Relaxed structures from a DFT study of the Σ49 (853)[-111] symmetric tilt grain boundary in bcc Ta

They can include metastable forms and reference structures, such as a clean host or a free molecule. Learned potentials proposed many of the starting structures, and made any amorphous part.

One form of the boundary (Ta90), relaxed in r2SCAN:
90
Lattice="2.8621 0 0 0.954 18.8886 0 0 0 30.1891" pbc="T T T"
Ta 1.708 1.842 0.578
Ta 0.748 8.968 0.667
Ta 2.576 16.102 0.74
Ta 0.86 4.226 1.855
Ta 2.738 11.373 1.875
Ta 1.661 18.539 2.005
Ta 2.535 6.72 2.186
Ta 1.515 13.846 2.198
Ta 2.65 1.966 3.312
Ta 1.753 9.165 3.321
Ta 3.561 16.311 3.329
Ta 1.013 6.793 4.597
Ta 2.85 13.929 4.581
Ta 2.708 18.558 4.754
Ta 2.138 4.266 4.903
Ta 1.125 11.416 4.872
Ta 1.311 16.151 6.025
Ta 2.304 9.009 6.09
Ta 0.351 1.856 6.168
Ta 2.031 13.519 7.043
Ta 3.043 6.39 7.084
Ta 2.119 18.268 7.52
Ta 1.266 3.906 7.837
Ta 3.129 11.052 7.765
Ta 3.027 15.728 8.624
Ta 1.191 8.586 8.742
Ta 2.183 1.474 8.96
Ta 1.134 13.182 9.593
Ta 2.163 6.044 9.652
Ta 1.174 17.83 10.175
Ta 2.165 10.669 10.456
Ta 0.32 3.53 10.576
Ta 2.084 15.338 11.278
Ta 3.105 8.199 11.402
Ta 1.226 1.041 11.705
Ta 3.097 12.828 12.209
Ta 1.26 5.695 12.266
Ta 3.068 17.406 12.905
Ta 1.206 10.285 13.112
Ta 2.226 3.147 13.226
Ta 1.124 14.971 14.02
Ta 2.121 7.835 14.108
Ta 0.261 0.629 14.393
Ta 0.35 5.343 14.825
Ta 2.205 12.48 14.79
Ta 2.108 17.047 15.673
Ta 1.24 2.787 15.835
Ta 3.068 9.921 15.762
Ta 2.957 14.663 16.949
Ta 1.078 7.516 16.97
Ta 2.155 0.35 17.1
Ta 2.301 5.043 17.293
Ta 1.281 12.169 17.28
Ta 0.255 2.577 18.424
Ta 2.063 9.724 18.416
Ta 1.166 16.922 18.406
Ta 0.966 4.959 19.676
Ta 2.804 12.096 19.691
Ta 1.108 0.33 19.849
Ta 2.692 7.473 19.967
Ta 1.678 14.622 19.998
Ta 2.505 2.737 21.119
Ta 1.512 9.88 21.185
Ta 3.465 17.033 21.262
Ta 1.785 5.369 22.138
Ta 0.773 12.499 22.178
Ta 1.697 0.62 22.615
Ta 0.688 7.837 22.86
Ta 2.55 14.983 22.931
Ta 0.789 3.161 23.719
Ta 2.625 10.303 23.837
Ta 1.633 17.415 24.055
Ta 2.682 5.706 24.688
Ta 1.653 12.845 24.746
Ta 2.642 1.059 25.269
Ta 1.651 8.22 25.551
Ta 3.497 15.359 25.671
Ta 1.732 3.551 26.372
Ta 0.711 10.69 26.496
Ta 2.59 17.847 26.799
Ta 0.719 6.06 27.304
Ta 2.556 13.193 27.361
Ta 0.748 1.482 27.999
Ta 2.61 8.604 28.206
Ta 1.59 15.742 28.321
Ta 2.692 3.917 29.115
Ta 1.695 11.054 29.202
Ta 3.555 18.26 29.487
Ta 1.611 6.409 29.885
Ta 3.466 13.546 29.92

One form of the boundary (Ta92), relaxed in r2SCAN:
92
Lattice="2.8621 0 0 0.954 18.8886 0 0 0 30.8417" pbc="T T T"
Ta 2.904 10.952 0.007
Ta 1.923 18.172 0.142
Ta 2.809 6.362 0.485
Ta 1.853 13.466 0.718
Ta 2.88 1.691 1.273
Ta 1.938 8.894 1.609
Ta 0.995 16.049 1.674
Ta 1.778 4.147 2.042
Ta 1.065 11.318 2.927
Ta 2.909 18.508 2.894
Ta 0.932 6.731 3.106
Ta 2.854 13.82 3.163
Ta 0.956 1.982 4.182
Ta 2.01 16.326 4.295
Ta 2.021 9.118 4.462
Ta 2.403 4.473 4.559
Ta 1.449 13.917 5.54
Ta 1.067 18.562 5.637
Ta 2.964 6.882 5.804
Ta 2.864 11.426 5.917
Ta 0.946 4.376 6.936
Ta 2.84 16.176 6.994
Ta 2.019 1.874 7.173
Ta 1.001 9.063 7.206
Ta 0.824 13.591 8.058
Ta 1.949 6.605 8.425
Ta 0.984 18.338 8.49
Ta 1.926 11.135 8.826
Ta 2.807 4.022 9.381
Ta 1.855 15.806 9.614
Ta 2.877 8.727 9.957
Ta 0.996 1.508 10.092
Ta 2.812 13.262 10.625
Ta 0.948 6.212 11.025
Ta 2.857 17.951 11.179
Ta 0.962 10.777 11.607
Ta 1.899 3.62 11.908
Ta 0.945 15.438 12.25
Ta 1.895 8.331 12.676
Ta 2.875 1.113 12.844
Ta 1.917 12.895 13.271
Ta 2.871 5.825 13.612
Ta 1.9 17.556 13.914
Ta 2.867 10.382 14.341
Ta 0.96 3.232 14.495
Ta 2.912 15.071 14.895
Ta 0.912 7.936 15.428
Ta 1.893 0.717 15.563
Ta 1.007 12.527 15.906
Ta 1.963 5.422 16.139
Ta 0.936 17.198 16.694
Ta 1.878 9.995 17.03
Ta 2.821 2.839 17.095
Ta 2.038 14.742 17.462
Ta 0.907 0.381 18.314
Ta 2.751 7.57 18.347
Ta 2.884 12.157 18.527
Ta 0.962 5.068 18.584
Ta 2.86 16.907 19.603
Ta 1.806 2.563 19.716
Ta 1.795 9.771 19.883
Ta 1.413 14.415 19.98
Ta 2.367 4.971 20.961
Ta 2.749 0.326 21.058
Ta 0.852 12.007 21.225
Ta 0.952 7.462 21.338
Ta 0.976 2.713 22.414
Ta 2.87 14.513 22.357
Ta 2.815 9.825 22.627
Ta 1.797 17.014 22.594
Ta 2.992 5.298 23.479
Ta 1.867 12.284 23.846
Ta 2.832 0.551 23.911
Ta 1.89 7.753 24.247
Ta 1.009 14.867 24.802
Ta 1.961 3.083 25.035
Ta 0.939 10.161 25.378
Ta 2.82 17.381 25.513
Ta 1.004 5.627 26.046
Ta 2.868 12.677 26.446
Ta 0.959 0.937 26.6
Ta 2.854 8.112 27.027
Ta 1.917 15.269 27.329
Ta 2.871 3.45 27.671
Ta 1.921 10.557 28.097
Ta 0.941 17.776 28.265
Ta 1.899 5.994 28.691
Ta 0.945 13.064 29.033
Ta 1.916 1.333 29.335
Ta 0.949 8.507 29.762
Ta 2.856 15.656 29.916
Ta 0.904 3.818 30.316

One form of the boundary (Ta92), relaxed in r2SCAN:
92
Lattice="2.8621 0 0 0.954 18.8886 0 0 0 30.8586" pbc="T T T"
Ta 2.061 1.278 0.128
Ta 1.12 8.447 0.59
Ta 2.994 15.597 0.725
Ta 1.075 3.762 1.139
Ta 3.059 10.888 1.652
Ta 2.06 18.11 1.768
Ta 2.983 6.315 2.161
Ta 2.01 13.402 2.393
Ta 0.16 1.637 2.895
Ta 2.098 8.842 3.321
Ta 1.104 15.994 3.323
Ta 1.966 4.108 3.74
Ta 1.245 11.286 4.525
Ta 3.028 18.452 4.513
Ta 1.084 6.662 4.78
Ta 2.897 13.781 4.855
Ta 1.129 1.906 5.741
Ta 2.087 16.298 5.936
Ta 3.073 9.087 6.011
Ta 2.776 4.372 6.253
Ta 1.386 13.953 7.227
Ta 1.209 18.575 7.305
Ta 2.222 6.882 7.436
Ta 2.576 11.447 7.57
Ta 2.779 16.215 8.648
Ta 1.034 4.46 8.652
Ta 1.999 1.907 8.761
Ta 0.861 9.104 8.839
Ta 3.525 13.608 9.72
Ta 3.652 18.381 10.144
Ta 1.769 6.687 10.163
Ta 1.747 11.175 10.506
Ta 2.661 4.082 11.046
Ta 1.692 15.857 11.264
Ta 2.705 8.795 11.629
Ta 0.872 1.564 11.722
Ta 2.643 13.313 12.288
Ta 0.796 6.271 12.709
Ta 2.707 18.006 12.821
Ta 0.794 10.835 13.275
Ta 1.754 3.678 13.575
Ta 0.783 15.491 13.907
Ta 1.744 8.396 14.356
Ta 2.734 1.174 14.483
Ta 1.754 12.956 14.945
Ta 2.724 5.882 15.287
Ta 1.755 17.61 15.557
Ta 2.696 10.442 16.019
Ta 0.822 3.292 16.154
Ta 2.741 15.127 16.568
Ta 0.757 8.001 17.081
Ta 1.756 0.778 17.197
Ta 0.833 12.574 17.59
Ta 1.806 5.486 17.823
Ta 3.656 17.251 18.324
Ta 1.718 10.047 18.75
Ta 2.712 2.895 18.753
Ta 1.85 14.781 19.169
Ta 0.788 0.436 19.943
Ta 2.571 7.602 19.954
Ta 2.733 12.226 20.209
Ta 0.919 5.108 20.284
Ta 2.687 16.983 21.17
Ta 1.729 2.591 21.366
Ta 0.743 9.802 21.44
Ta 1.04 14.516 21.682
Ta 2.608 0.314 22.735
Ta 2.43 4.935 22.656
Ta 1.594 12.006 22.865
Ta 1.24 7.442 22.999
Ta 1.037 2.673 24.077
Ta 2.782 14.429 24.082
Ta 1.817 16.981 24.191
Ta 2.955 9.785 24.268
Ta 0.291 5.281 25.149
Ta 0.164 0.508 25.573
Ta 2.047 12.201 25.592
Ta 2.069 7.713 25.935
Ta 1.155 14.806 26.476
Ta 2.124 3.032 26.693
Ta 1.111 10.094 27.058
Ta 2.944 17.325 27.151
Ta 1.173 5.575 27.717
Ta 3.02 12.618 28.138
Ta 1.109 0.882 28.25
Ta 3.022 8.053 28.705
Ta 2.062 15.211 29.005
Ta 3.033 3.398 29.337
Ta 2.072 10.492 29.785
Ta 1.082 17.715 29.913
Ta 2.062 5.933 30.375
Ta 1.092 13.006 30.716

The cleaved cell (Ta92, net moment 1.3 μB), relaxed in r2SCAN:
92
Lattice="2.8621 0 0 0.954 18.8886 0 0 0 43.8417" pbc="T T F"
Ta 2.962 6.899 6.473
Ta 1.899 18.622 6.757
Ta 1.033 4.484 7.271
Ta 2.928 16.221 7.655
Ta 1.035 8.973 7.927
Ta 2.006 1.914 8.161
Ta 0.918 13.715 8.59
Ta 1.986 6.526 8.969
Ta 0.994 18.299 9.252
Ta 1.956 11.154 9.498
Ta 2.941 4.003 9.859
Ta 1.943 15.762 10.226
Ta 2.916 8.683 10.552
Ta 1.014 1.522 10.866
Ta 2.888 13.242 11.17
Ta 1.017 6.16 11.579
Ta 2.902 17.891 11.875
Ta 0.999 10.763 12.208
Ta 1.993 3.622 12.515
Ta 1.002 15.371 12.882
Ta 1.958 8.292 13.253
Ta 2.917 1.1 13.528
Ta 1.995 12.853 13.863
Ta 2.94 5.795 14.205
Ta 1.938 17.502 14.579
Ta 2.935 10.353 14.925
Ta 1.023 3.217 15.141
Ta 2.971 15.018 15.522
Ta 0.985 7.914 16.019
Ta 1.942 0.688 16.215
Ta 1.084 12.485 16.527
Ta 2.028 5.405 16.757
Ta 0.985 17.164 17.338
Ta 2.007 9.968 17.613
Ta 2.87 2.822 17.738
Ta 2.098 14.704 18.089
Ta 0.949 0.356 18.958
Ta 2.782 7.553 18.954
Ta 2.911 12.12 19.146
Ta 0.989 5.053 19.203
Ta 2.89 16.881 20.252
Ta 1.845 2.536 20.356
Ta 1.707 9.738 20.47
Ta 1.421 14.389 20.597
Ta 2.368 4.949 21.582
Ta 2.829 0.309 21.681
Ta 0.807 11.987 21.845
Ta 0.913 7.444 21.961
Ta 0.965 2.696 23.048
Ta 2.851 14.497 22.974
Ta 2.764 9.811 23.241
Ta 1.776 16.995 23.246
Ta 2.938 5.278 24.101
Ta 2.712 0.532 24.534
Ta 1.819 12.28 24.459
Ta 1.837 7.741 24.858
Ta 0.961 14.877 25.426
Ta 1.893 3.065 25.669
Ta 0.883 10.158 25.986
Ta 2.754 17.368 26.174
Ta 0.951 5.611 26.66
Ta 2.824 12.692 27.056
Ta 0.884 0.92 27.248
Ta 2.796 8.088 27.625
Ta 1.869 15.264 27.988
Ta 2.803 3.437 28.294
Ta 1.846 10.555 28.68
Ta 3.727 17.751 28.934
Ta 1.857 5.97 29.306
Ta 0.893 13.095 29.659
Ta 1.83 1.326 29.978
Ta 0.895 8.457 30.349
Ta 2.804 15.646 30.635
Ta 0.878 3.837 30.967
Ta 2.794 10.95 31.341
Ta 1.823 18.138 31.654
Ta 2.788 6.356 31.979
Ta 1.84 13.492 32.277
Ta 2.773 1.718 32.671
Ta 1.831 8.829 33.049
Ta 0.893 16.043 33.298
Ta 1.817 4.237 33.602
Ta 0.905 11.353 33.968
Ta 2.774 18.522 34.345
Ta 0.923 6.731 34.703
Ta 2.823 13.887 34.873
Ta 0.87 2.178 35.267
Ta 2.748 9.32 35.621
Ta 1.866 16.332 35.921
Ta 2.72 4.576 36.105
Ta 1.896 11.835 36.528
Ta 0.945 14.248 37.368

The cleaved cell (Ta92, net moment 2.5 μB), relaxed in r2SCAN:
92
Lattice="2.8621 0 0 0.954 18.8886 0 0 0 43.8417" pbc="T T F"
Ta 1.802 4.795 6.463
Ta 1.661 9.442 7.085
Ta 2.83 2.392 7.327
Ta 1.635 14.053 7.73
Ta 2.857 6.967 7.9
Ta 1.773 18.77 8.241
Ta 2.834 11.577 8.546
Ta 0.886 4.463 8.965
Ta 2.822 16.182 9.149
Ta 0.849 9.077 9.588
Ta 1.846 1.918 9.89
Ta 0.837 13.686 10.243
Ta 1.829 6.577 10.615
Ta 3.735 18.282 10.816
Ta 1.809 11.188 11.252
Ta 2.792 4.046 11.582
Ta 1.828 15.808 11.877
Ta 2.784 8.696 12.245
Ta 0.883 1.514 12.524
Ta 2.792 13.3 12.904
Ta 0.889 6.19 13.262
Ta 2.805 17.905 13.516
Ta 0.872 10.786 13.927
Ta 1.846 3.646 14.218
Ta 0.906 15.424 14.562
Ta 1.802 8.31 14.968
Ta 2.802 1.117 15.192
Ta 1.851 12.898 15.589
Ta 2.821 5.819 15.896
Ta 1.845 17.54 16.246
Ta 2.786 10.377 16.634
Ta 0.915 3.248 16.825
Ta 2.864 15.066 17.218
Ta 0.835 7.928 17.71
Ta 1.844 0.716 17.887
Ta 0.936 12.522 18.214
Ta 1.91 5.434 18.456
Ta 0.891 17.189 19.018
Ta 2.784 2.838 19.419
Ta 1.72 9.979 19.363
Ta 1.99 14.727 19.781
Ta 0.87 0.366 20.634
Ta 2.742 7.552 20.627
Ta 2.891 12.142 20.833
Ta 0.958 5.052 20.908
Ta 2.838 16.886 21.913
Ta 1.778 2.54 22.03
Ta 1.924 9.756 22.204
Ta 1.429 14.393 22.304
Ta 2.396 4.942 23.284
Ta 2.681 0.292 23.405
Ta 0.928 11.978 23.529
Ta 1.016 7.436 23.627
Ta 1.031 2.675 24.729
Ta 2.919 14.486 24.69
Ta 2.896 9.796 24.924
Ta 1.851 16.989 24.91
Ta 3.091 5.262 25.788
Ta 1.951 12.252 26.155
Ta 0.127 0.516 26.255
Ta 1.985 7.715 26.545
Ta 1.106 14.831 27.131
Ta 2.073 3.033 27.348
Ta 1.02 10.119 27.674
Ta 2.921 17.343 27.848
Ta 1.098 5.574 28.349
Ta 2.96 12.632 28.762
Ta 1.057 0.897 28.936
Ta 2.949 8.059 29.319
Ta 2.013 15.223 29.667
Ta 2.985 3.405 30.003
Ta 2.004 10.514 30.39
Ta 1.036 17.725 30.611
Ta 2.004 5.934 30.996
Ta 1.05 13.031 31.363
Ta 1.988 1.309 31.652
Ta 1.037 8.439 32.026
Ta 2.95 15.591 32.279
Ta 1.036 3.79 32.684
Ta 2.946 10.907 33.087
Ta 1.988 18.122 33.303
Ta 2.934 6.313 33.629
Ta 2.011 13.44 33.976
Ta 2.94 1.706 34.353
Ta 2.047 8.812 34.75
Ta 1.06 15.972 34.88
Ta 1.984 4.245 35.276
Ta 1.004 11.406 35.652
Ta 2.962 18.418 35.934
Ta 0.97 6.648 36.134
Ta 3.001 13.923 36.54
Ta 2.032 16.335 37.379
